Relaxed surfaces of Mo4Ta8Se23As (Cm)

Miller indices refer to the conventional cell with roughly a = 11.8 Å, b = 20.4 Å, c = 6.7 Å, beta = 107.1°. A slab's termination, or an adsorbate's site, needn't be the most stable one. Unless it was free, the lattice is the bulk crystal's, which may come from another functional.

A (001) slab (2 As, 8 Mo, 46 Se and 16 Ta atoms, net moment 1.1 μB), relaxed in r2SCAN with the first 24 atoms held:
72
Lattice="11.8145 0 0 -5.8892 10.2421 0 0 0 24.7408" pbc="T T F"
As 4.908 8.483 10.721
Se 4.901 1.626 10.789
Se 10.838 1.663 10.821
Se 7.841 3.296 10.807
Se -1.033 5.059 10.789
Se 4.869 5.109 10.845
Se 2.002 6.767 10.845
Se -1.051 8.441 10.807
Se -3.961 10.225 10.821
Se 1.975 3.414 10.882
Se 7.8 6.767 10.864
Se 1.978 10.135 10.864
Se 0.999 1.726 13.858
Se 3.889 3.419 13.909
Se 1.025 5.076 13.909
Se 6.823 5.071 13.897
Se 0.995 8.442 13.897
Se 6.854 8.523 13.925
Se 3.972 10.191 13.925
Se 6.862 1.607 13.954
Se 9.796 3.367 13.962
Se -2.027 6.75 13.954
Se 3.935 6.802 13.976
Se -1.964 10.171 13.962
Se 1.978 3.42 7.436
Se 4.908 1.618 7.54
Se 10.838 1.648 7.504
Se 7.84 3.299 7.533
Se -1.044 5.062 7.54
Se 4.863 5.115 7.482
Se 2.01 6.766 7.482
Se 7.8 6.765 7.479
Se -1.048 8.441 7.533
Se 4.907 8.483 7.547
Se 1.977 10.134 7.479
Se -3.974 10.217 7.504
Ta 8.903 1.521 9.17
Ta 2.866 1.763 9.163
Ta 0.1 3.364 9.163
Ta 5.793 3.467 9.165
Mo 2.935 5.074 9.17
Ta 8.73 5.077 9.177
Ta 0.117 6.75 9.165
Mo 5.871 6.772 9.174
Ta -3.119 8.476 9.17
Mo 2.944 8.466 9.174
Ta 0.049 10.099 9.177
Mo 5.89 10.181 9.18
Ta 1.885 0.072 15.582
Ta -0.878 1.67 15.582
Ta 4.817 1.774 15.588
Mo 1.957 3.383 15.585
Ta 7.75 3.384 15.591
Ta -0.863 5.061 15.588
Mo 4.895 5.077 15.582
Mo 1.962 6.774 15.582
Ta 7.716 6.782 15.589
Ta -0.929 8.405 15.591
Mo 4.914 8.495 15.597
Ta 2.033 10.07 15.589
As 3.929 6.791 17.144
Se 6.863 1.6 17.227
Se 9.798 3.369 17.207
Se -2.034 6.747 17.227
Se 6.871 8.535 17.248
Se -1.963 10.173 17.207
Se 3.974 10.211 17.248
Se 0.999 1.727 17.308
Se 3.888 3.42 17.27
Se 1.027 5.076 17.27
Se 6.815 5.076 17.28
Se 1.004 8.438 17.28

A (001) slab (2 As, 8 Mo, 46 Se and 16 Ta atoms, net moment 1.3 μB), relaxed in r2SCAN with the first 36 atoms held:
72
Lattice="11.8145 0 0 -5.8892 10.2421 0 0 0 24.7408" pbc="T T F"
Se 1.978 3.42 6.186
Se 4.863 5.115 6.232
Se 2.01 6.766 6.232
Se 7.8 6.765 6.229
Se 1.977 10.134 6.229
Se 4.908 1.618 6.29
Se 10.838 1.648 6.254
Se 7.84 3.299 6.283
Se -1.044 5.062 6.29
Se -1.048 8.441 6.283
Se 4.907 8.483 6.297
Se -3.974 10.217 6.254
Ta 8.903 1.521 7.92
Ta 2.866 1.763 7.913
Ta 0.1 3.364 7.913
Ta 5.793 3.467 7.915
Mo 2.935 5.074 7.92
Ta 8.73 5.077 7.927
Ta 0.117 6.75 7.915
Mo 5.871 6.772 7.924
Ta -3.119 8.476 7.92
Mo 2.944 8.466 7.924
Ta 0.049 10.099 7.927
Mo 5.89 10.181 7.93
Se 4.901 1.626 9.539
Se -1.033 5.059 9.539
As 4.908 8.483 9.471
Se 10.838 1.663 9.571
Se 7.841 3.296 9.557
Se 1.975 3.414 9.632
Se 4.869 5.109 9.595
Se 2.002 6.767 9.595
Se 7.8 6.767 9.614
Se -1.051 8.441 9.557
Se 1.978 10.135 9.614
Se -3.961 10.225 9.571
Se 1.001 1.73 12.861
Se 3.887 3.42 12.895
Se 1.027 5.074 12.895
Se 6.83 5.075 12.896
Se 3.936 6.804 12.947
Se 0.995 8.451 12.896
Se 6.866 8.535 12.92
Se 3.976 10.206 12.92
Se 6.863 1.606 12.957
Se 9.796 3.373 12.97
Se -2.029 6.75 12.957
Se -1.959 10.173 12.97
Ta 1.89 0.077 14.584
Ta -0.875 1.677 14.584
Ta 4.816 1.784 14.586
Mo 1.96 3.387 14.58
Ta 7.749 3.387 14.592
Ta -0.854 5.064 14.586
Mo 4.892 5.085 14.567
Mo 1.97 6.776 14.567
Ta 7.715 6.793 14.586
Ta -0.926 8.406 14.592
Mo 4.914 8.494 14.582
Ta 2.043 10.075 14.586
As 3.931 6.795 16.136
Se 6.865 1.602 16.227
Se 9.799 3.376 16.21
Se -2.033 6.749 16.227
Se 6.867 8.541 16.244
Se -1.958 10.178 16.21
Se 3.981 10.21 16.244
Se 1.003 1.734 16.308
Se 3.89 3.432 16.264
Se 1.036 5.083 16.264
Se 6.81 5.083 16.272
Se 1.012 8.437 16.272

A (001) slab with H added as an adsorbate (2 As, 1 H, 8 Mo, 46 Se and 16 Ta atoms), relaxed in r2SCAN with the first 36 atoms held:
73
Lattice="11.8145 0 0 -5.8892 10.2421 0 0 0 24.7408" pbc="T T F"
Se 1.978 3.42 6.186
Se 4.863 5.115 6.232
Se 2.01 6.766 6.232
Se 7.8 6.765 6.229
Se 1.977 10.134 6.229
Se 4.908 1.618 6.29
Se 10.838 1.648 6.254
Se 7.84 3.299 6.283
Se -1.044 5.062 6.29
Se -1.048 8.441 6.283
Se 4.907 8.483 6.297
Se -3.974 10.217 6.254
Ta 8.903 1.521 7.92
Ta 2.866 1.763 7.913
Ta 0.1 3.364 7.913
Ta 5.793 3.467 7.915
Mo 2.935 5.074 7.92
Ta 8.73 5.077 7.927
Ta 0.117 6.75 7.915
Mo 5.871 6.772 7.924
Ta -3.119 8.476 7.92
Mo 2.944 8.466 7.924
Ta 0.049 10.099 7.927
Mo 5.89 10.181 7.93
Se 4.901 1.626 9.539
Se -1.033 5.059 9.539
As 4.908 8.483 9.471
Se 10.838 1.663 9.571
Se 7.841 3.296 9.557
Se 1.975 3.414 9.632
Se 4.869 5.109 9.595
Se 2.002 6.767 9.595
Se 7.8 6.767 9.614
Se -1.051 8.441 9.557
Se 1.978 10.135 9.614
Se -3.961 10.225 9.571
Se 1.004 1.736 12.848
Se 6.862 1.607 12.931
Se 3.89 3.411 12.864
Se 1.018 5.072 12.864
Se 6.834 5.072 12.875
Se -2.028 6.75 12.931
Se 0.991 8.453 12.875
Se 6.872 8.535 12.89
Se 3.974 10.212 12.89
Se 9.803 3.373 12.957
Se 3.936 6.804 12.964
Se -1.962 10.18 12.957
Mo 4.911 5.039 14.544
Mo 1.92 6.769 14.544
Mo 4.944 8.546 14.548
Ta 1.876 0.068 14.564
Ta -0.876 1.66 14.564
Ta 4.822 1.795 14.568
Mo 1.968 3.402 14.559
Ta 7.748 3.379 14.571
Ta -0.848 5.075 14.568
Ta 7.726 6.794 14.557
Ta -0.933 8.402 14.571
Ta 2.038 10.085 14.557
As 3.932 6.797 16.026
Se 6.867 1.599 16.208
Se 9.804 3.374 16.184
Se 6.808 5.083 16.246
Se -2.037 6.75 16.208
Se 1.013 8.435 16.246
Se 6.86 8.532 16.226
Se -1.962 10.181 16.184
Se 3.977 10.2 16.226
Se 1.007 1.741 16.282
Se 3.894 3.433 16.255
Se 1.035 5.087 16.255
H 3.924 6.783 17.53
